Relaxed crystal structures

Rb4SnO3 (Pbca), relaxed in r2SCAN+rVV10:
{"group": "Pbca", "cell": {"a": 6.664, "b": 11.544, "c": 19.797}, "sites": [["Rb", "8c", 0.0308, 0.1116, 0.204], ["Rb", "8c", 0.1235, 0.6769, 0.6591], ["Rb", "8c", 0.2219, 0.1897, 0.4447], ["Rb", "8c", 0.2361, 0.0588, 0.0383], ["Sn", "8c", 0.1078, 0.5702, 0.8525], ["O", "8c", 0.0356, 0.5868, 0.1562], ["O", "8c", 0.0457, 0.1469, 0.5695], ["O", "8c", 0.1344, 0.0234, 0.9017]]}
